Relaxed surfaces of Er2RhAs2Ni (P-6m2)

Miller indices refer to the conventional cell with roughly a = 4.1 Å, c = 15.0 Å. A slab's termination, or an adsorbate's site, needn't be the most stable one. Unless it was free, the lattice is the bulk crystal's, which may come from another functional.

A (10-14) slab (16 As, 16 Er, 8 Ni and 8 Rh atoms), relaxed in r2SCAN+rVV10 with the first 24 atoms held:
48
Lattice="4.0942 0 0 0 20.6068 0 0 0 24.1696" pbc="T T F"
Rh 0 18.51 10.212
As 2.047 3.235 10.383
As 0 8.424 10.418
Rh 2.047 13.755 10.589
Er 2.047 0.293 10.85
Er 0 5.423 10.829
Er 2.047 10.553 10.809
Er 0 15.726 10.829
As 0 12.609 11.131
Ni 2.047 7.539 11.208
Ni 0 2.492 11.308
As 2.047 18.029 11.385
Rh 2.047 16.07 12.785
As 0 0.794 12.955
As 2.047 5.984 12.99
Rh 0 11.315 13.161
Er 2.047 2.982 13.401
Er 0 8.112 13.381
Er 2.047 13.286 13.401
Er 0 18.459 13.422
As 2.047 10.169 13.703
Ni 0 5.099 13.78
Ni 2.047 0.052 13.88
As 0 15.589 13.957
Rh 2.047 0.397 7.725
As 0 5.587 7.881
As 2.047 10.71 7.903
Rh 0 16.212 8.173
Er 2.047 18.198 8.311
Er 0 2.684 8.428
Er 2.047 7.695 8.393
Er 0 12.788 8.364
As 2.047 15.011 8.459
Ni 0 9.896 8.629
Ni 2.047 4.816 8.686
As 0 20.47 8.765
Rh 2.047 8.831 15.697
Er 0 0.731 15.771
As 0 3.713 15.753
Er 2.047 5.869 15.821
Rh 0 13.999 15.757
As 2.047 19.214 15.835
Er 0 10.96 15.891
Er 2.047 16.159 15.873
Ni 2.047 2.828 15.972
Ni 0 18.255 15.959
As 0 7.852 16.396
As 2.047 13.079 16.525

A (10-14) slab (32 As, 32 Er, 16 Ni and 16 Rh atoms), relaxed in r2SCAN+rVV10 with the first 32 atoms held:
96
Lattice="8.1885 0 0 0 20.6068 0 0 0 25.5691" pbc="T T F"
As 0 12.609 11.131
As 4.094 12.609 11.131
Ni 2.047 7.539 11.208
Ni 6.141 7.539 11.208
Ni 0 2.492 11.308
Ni 4.094 2.492 11.308
As 2.047 18.029 11.385
As 6.141 18.029 11.385
Rh 2.047 16.07 12.785
Rh 6.141 16.07 12.785
As 0 0.794 12.955
As 4.094 0.794 12.955
As 2.047 5.984 12.99
As 6.141 5.984 12.99
Rh 0 11.315 13.161
Rh 4.094 11.315 13.161
Er 2.047 2.982 13.401
Er 6.141 2.982 13.401
Er 0 8.112 13.381
Er 4.094 8.112 13.381
Er 2.047 13.286 13.401
Er 6.141 13.286 13.401
Er 0 18.459 13.422
Er 4.094 18.459 13.422
As 2.047 10.169 13.703
As 6.141 10.169 13.703
Ni 0 5.099 13.78
Ni 4.094 5.099 13.78
Ni 2.047 0.052 13.88
Ni 6.141 0.052 13.88
As 0 15.589 13.957
As 4.094 15.589 13.957
Rh 2.047 0.462 7.871
As 4.098 5.586 7.921
As 8.185 5.586 7.921
As 2.047 10.659 7.925
As 6.141 10.666 7.921
Rh 0.006 16.21 8.033
Rh 4.088 16.21 8.033
Er 0.004 12.761 8.331
Er 4.09 12.761 8.331
As 2.047 15.001 8.33
As 6.141 14.991 8.27
Er 6.141 18.094 8.307
Er 2.047 18.235 8.289
Er 2.047 7.69 8.416
Er 6.141 7.681 8.416
Er 0.121 2.72 8.476
Er 3.973 2.72 8.476
As 4.288 20.533 8.527
As 7.994 20.533 8.527
Ni 6.141 4.773 8.714
Ni 4.096 9.855 8.655
Ni 8.186 9.855 8.655
Ni 2.047 4.824 8.765
Rh 4.099 18.641 10.084
Rh 8.184 18.641 10.084
As 6.141 3.154 10.381
Rh 6.141 13.737 10.353
Rh 2.047 13.751 10.41
As 2.047 3.233 10.496
As 0 8.388 10.463
As 4.095 8.388 10.463
Er 2.047 0.251 10.701
Er 4.098 15.76 10.697
Er 8.185 15.76 10.697
Er 6.141 0.251 10.797
Er 2.047 10.544 10.841
Er 6.141 10.545 10.826
Er 4.106 5.391 10.866
Er 8.176 5.391 10.866
Rh 2.047 8.796 15.696
Rh 6.141 8.814 15.698
Er 0.014 0.74 15.758
Er 4.081 0.74 15.758
As 4.098 3.703 15.751
As 8.185 3.703 15.751
Er 2.047 5.822 15.826
Er 6.141 5.846 15.826
Rh 4.532 13.885 15.759
Rh 7.751 13.885 15.759
Er 2.047 16.16 15.795
Er 6.141 16.271 15.811
As 2.047 19.197 15.823
As 6.141 19.253 15.84
Ni 2.047 2.825 15.983
Ni 6.141 2.815 15.973
Er 0.112 11.011 15.972
Er 3.983 11.011 15.972
Ni 4.105 18.306 15.973
Ni 8.178 18.306 15.973
As 0.002 7.794 16.367
As 4.092 7.794 16.367
As 2.047 13.307 16.425
As 6.141 12.81 17.131
Rh 6.141 10.563 17.568

A (10-13) slab (16 As, 16 Er, 8 Ni and 8 Rh atoms), relaxed in r2SCAN+rVV10 with the first 19 atoms held:
48
Lattice="4.0942 0 0 2.0471 18.3476 0 0 0 26.276" pbc="T T F"
As 4.094 9.004 11.146
Er 2.047 11.167 11.234
As 4.094 13.248 11.265
As 2.047 3.862 11.838
Er 4.094 6.09 11.974
Ni 2.047 8.239 12.052
Rh 2.047 16.907 12.417
Er 2.047 1.014 12.713
Ni 4.094 3.256 12.858
Er 2.047 14.236 13.418
Rh 4.094 12.251 13.456
As 4.094 16.595 13.645
As 2.047 6.949 14.035
Er 4.094 9.111 14.123
As 2.047 11.193 14.154
As 4.094 1.806 14.727
Er 2.047 4.035 14.863
Ni 4.094 6.184 14.941
Rh 4.094 14.851 15.306
Er 4.094 0.201 7.571
As 2.047 2.269 7.687
Rh 4.094 16.551 7.82
As 2.047 15.334 8.121
As 2.047 10.928 8.33
Er 4.094 13.063 8.463
As 4.094 5.932 9.054
Er 2.047 8.044 9.235
Ni 4.094 10.228 9.168
Rh 2.047 0.625 9.512
Er 4.094 3.082 9.699
Ni 2.047 5.258 9.935
Rh 2.047 14.267 10.309
Er 4.094 16.26 10.469
As 4.094 0.276 10.725
Er 2.047 17.4 15.396
Ni 2.047 1.256 15.84
Rh 2.047 10.146 16.373
Er 4.094 12.161 16.391
As 2.047 14.696 16.58
Er 2.047 7.154 16.864
As 4.094 5.008 17.09
As 4.094 9.179 17.138
Ni 2.047 4.079 17.395
Er 4.094 1.981 17.574
As 4.094 18.147 17.793
Ni 2.047 16.892 17.871
Rh 2.047 12.989 18.215
Er 4.094 15.079 18.448

A (11-28) slab (32 As, 32 Er, 16 Ni and 16 Rh atoms), relaxed in r2SCAN+rVV10 with the first 48 atoms held:
96
Lattice="7.0914 0 0 0 22.1741 0 0 0 25.3448" pbc="T T F"
Rh 2.364 20.226 10.4
Ni 4.728 9.274 10.549
As 4.728 14.742 10.466
Er 3.546 1.028 10.624
As 2.364 3.762 10.583
Er 3.546 6.551 10.602
As 2.364 9.34 10.621
Er 3.546 12.075 10.58
Er 3.546 17.638 10.602
Ni 4.728 3.828 10.656
As 4.728 20.535 10.739
Rh 2.364 15.051 10.804
As 1.182 13.23 11.846
Rh 5.91 18.714 11.78
Ni 1.182 7.762 11.929
Ni 1.182 2.316 12.036
As 5.91 2.25 11.963
Er 0 5.039 11.982
As 5.91 7.829 12.001
Er 0 10.563 11.96
Er 0 16.126 11.982
Er 0 21.69 12.005
As 1.182 19.023 12.119
Rh 5.91 13.539 12.184
As 4.728 11.718 13.226
Rh 2.364 17.202 13.161
As 2.364 0.738 13.343
Ni 4.728 6.251 13.309
Er 3.546 9.051 13.34
Ni 4.728 0.804 13.416
Er 3.546 3.527 13.362
As 2.364 6.317 13.382
Er 3.546 14.615 13.362
Er 3.546 20.178 13.385
As 4.728 17.511 13.499
Rh 2.364 12.027 13.564
Rh 5.91 15.69 14.541
As 1.182 10.206 14.606
Er 0 2.016 14.743
Ni 1.182 4.739 14.689
Er 0 7.539 14.72
Er 0 13.103 14.743
As 5.91 21.401 14.724
As 5.91 4.805 14.762
Er 0 18.666 14.765
Ni 1.182 21.467 14.796
Rh 5.91 10.515 14.945
As 1.182 15.999 14.879
As 4.601 18.019 7.589
As 4.734 1.49 7.816
As 2.333 6.772 7.758
As 2.311 12.293 7.789
Rh 2.379 1.159 7.856
Er 3.59 20.749 7.931
Er 3.356 14.992 8.045
Er 3.557 4.029 8.067
Er 3.448 9.46 8.055
Ni 4.56 12.155 8.195
Ni 4.572 6.689 8.253
Rh 2.308 18.122 8.315
Rh 5.708 16.383 8.949
As 1.005 16.212 9.049
Rh 5.832 21.883 9.019
As 6.026 5.162 9.137
As 5.998 10.628 9.101
Ni 1.246 5.259 9.213
Ni 1.224 10.737 9.159
Er 6.95 19.108 9.2
Er 0.008 2.446 9.293
Er 0.066 7.895 9.295
Er 0.014 13.428 9.262
As 1.125 21.947 9.313
As 4.671 8.794 16.032
Er 3.612 0.671 16.05
Ni 4.791 3.308 16.131
Er 3.554 6.121 16.052
Er 3.405 11.633 16.145
Er 3.56 17.313 16.082
As 2.48 3.405 16.208
Ni 4.769 20.004 16.186
As 2.452 20.113 16.244
Rh 2.286 8.858 16.326
As 4.551 14.529 16.296
Rh 2.162 14.358 16.396
Rh 5.854 12.619 17.03
Ni 1.026 1.878 17.092
Ni 1.014 18.586 17.15
Er 0.012 4.538 17.278
Er 6.902 15.749 17.3
Er 6.993 21.28 17.29
Er 0.044 9.992 17.414
As 1.188 7.077 17.528
Rh 5.925 7.407 17.489
As 5.879 1.795 17.587
As 5.857 18.448 17.556
As 1.056 12.722 17.755

A (10-12) slab (16 As, 16 Er, 8 Ni and 8 Rh atoms), relaxed in r2SCAN+rVV10 with the first 24 atoms held:
48
Lattice="4.0942 0 0 0 16.5462 0 0 0 29.7089" pbc="T T F"
As 2.047 12.158 12.099
Ni 0 4.117 12.209
Er 0 10.103 12.432
Er 2.047 1.884 12.458
Rh 0 15.961 12.595
As 2.047 7.959 12.723
Ni 0 7.363 13.749
As 2.047 15.869 13.859
Er 2.047 5.234 14.047
Er 0 13.507 14.047
As 0 3.016 14.303
Rh 2.047 11.559 14.431
As 0 10.639 15.303
Ni 2.047 2.598 15.413
Er 2.047 8.583 15.636
Er 0 0.365 15.662
Rh 2.047 14.442 15.799
As 0 6.439 15.927
Ni 2.047 5.844 16.953
As 0 14.349 17.063
Er 0 3.714 17.251
Er 2.047 11.987 17.251
As 2.047 1.496 17.507
Rh 0 10.039 17.635
As 0 12.657 7.98
Er 0 15.544 8.165
Rh 2.047 13.728 8.658
Rh 2.047 0.431 9.277
Er 2.047 11.08 9.403
As 0 9.043 9.625
As 0 0.741 10.549
Ni 2.047 8.609 10.549
Rh 0 12.972 10.549
Er 0 6.559 11.052
Er 2.047 14.913 11.074
As 2.047 4.489 11.184
Ni 0 1.175 18.638
Er 0 7.227 18.636
As 2.047 9.226 18.571
Er 2.047 15.425 18.764
Rh 0 13.048 19.122
As 2.047 5.188 19.257
Ni 0 4.439 19.738
Er 2.047 2.422 20.187
As 2.047 12.869 20.377
As 0 0.531 20.946
Ni 2.047 16.139 21.23
Er 0 14.307 21.591
